Relaxed structures: F-43m YNiSb(100) on Fm-3m CsH(100)

2 cells of YNiSb(100) on 2 of CsH(100), with [001] along [001]; the film is strained by +0.0% and +0.0% in the plane and +0.2% along its normal. The learned potential PET-MAD placed the film on the substrate, for up to three pairs of terminations. DFT then relaxed up to 6 Å on each side of the interface, with the rest of the substrate held and the rest of the film rigid, and the same atoms of each slab alone.

The interface (12 Cs, 12 H, 14 Ni, 14 Sb and 14 Y atoms), relaxed in r2SCAN+rVV10:
66
Lattice="4.4652 4.4652 0 -4.4652 4.4652 0 0 0 53.76" pbc="T T F"
Cs -2.233 6.696 7.128
Cs 2.232 6.696 7.128
H -0.005 4.459 7.193
H -0.005 8.924 7.193
H 2.224 2.231 10.268
Cs -4.454 4.474 10.282
Cs 0.012 4.474 10.282
H 2.224 6.696 10.268
H 0 0 13.448
Cs -2.233 2.233 13.448
Cs 2.233 2.233 13.448
H 0 4.465 13.448
Cs 0 0 16.605
H -2.233 2.233 16.605
H 2.233 2.233 16.605
Cs 0 4.465 16.605
Cs -2.226 6.694 19.637
H -4.459 4.46 19.772
H 0.007 4.462 19.771
Cs -2.224 2.231 19.881
Cs -0.041 4.525 23.072
Cs 4.419 4.488 23.074
H -0.734 2.276 24.458
H 0.782 6.74 24.455
Ni -2.21 2.276 25.039
Y 0.12 2.276 26.537
Sb -2.21 4.44 26.509
Sb 2.256 4.577 26.509
Y -0.07 6.741 26.541
Ni 0.024 0.044 28.123
Ni 0.024 4.508 28.123
Sb 0.028 2.276 29.689
Y -2.209 4.505 29.673
Y 2.256 4.511 29.673
Sb 0.019 6.741 29.69
Ni -2.209 2.276 31.257
Ni 2.256 2.276 31.257
Y 0.023 2.276 32.837
Sb -2.209 4.508 32.837
Sb 2.256 4.508 32.837
Y 0.023 6.741 32.837
Ni 0.023 0.043 34.418
Ni 0.023 4.508 34.418
Sb 0.023 2.276 35.999
Y -2.209 4.508 35.999
Y 2.256 4.508 35.999
Sb 0.023 6.741 35.999
Ni -2.209 2.276 37.579
Ni 2.256 2.276 37.579
Y 0.023 2.276 39.16
Sb -2.209 4.508 39.16
Sb 2.256 4.508 39.16
Y 0.023 6.741 39.16
Ni 0.023 0.043 40.74
Ni 0.023 4.508 40.74
Sb 0.025 2.27 42.305
Y -2.202 4.51 42.304
Y 2.251 4.511 42.304
Sb 0.023 6.751 42.304
Ni -2.209 2.279 43.865
Ni 2.256 2.278 43.864
Y 0.025 2.197 45.44
Y 0.026 6.833 45.438
Sb -2.2 4.516 45.482
Sb 2.246 4.513 45.482
Ni 0.024 4.509 46.611

The strained slab of F-43m YNiSb(100) alone (14 Ni, 14 Sb and 14 Y atoms), relaxed in r2SCAN+rVV10:
42
Lattice="4.4652 4.4652 0 -4.4652 4.4652 0 0 0 34.56" pbc="T T F"
Ni -2.211 2.276 6.704
Y 0.119 2.275 7.832
Sb -2.211 4.5 7.791
Sb 2.253 4.516 7.791
Y -0.078 6.741 7.832
Ni 0.022 0.042 9.42
Ni 0.022 4.508 9.42
Sb 0.032 2.274 10.966
Y -2.211 4.496 10.966
Y 2.254 4.518 10.966
Sb 0.011 6.74 10.966
Ni -2.21 2.273 12.539
Ni 2.255 2.273 12.539
Y 0.023 2.273 14.12
Sb -2.21 4.506 14.12
Sb 2.255 4.506 14.12
Y 0.023 6.739 14.12
Ni 0.023 0.041 15.701
Ni 0.023 4.506 15.701
Sb 0.023 2.273 17.281
Y -2.21 4.506 17.281
Y 2.255 4.506 17.281
Sb 0.023 6.739 17.281
Ni -2.21 2.273 18.862
Ni 2.255 2.273 18.862
Y 0.023 2.273 20.442
Sb -2.21 4.506 20.442
Sb 2.255 4.506 20.442
Y 0.023 6.739 20.442
Ni 0.023 0.041 22.023
Ni 0.023 4.506 22.023
Sb 0.024 2.268 23.587
Y -2.203 4.507 23.587
Y 2.25 4.509 23.587
Sb 0.023 6.748 23.587
Ni -2.21 2.277 25.147
Ni 2.255 2.276 25.146
Y 0.024 2.194 26.722
Y 0.026 6.831 26.72
Sb -2.2 4.513 26.765
Sb 2.246 4.511 26.764
Ni 0.023 4.507 27.894
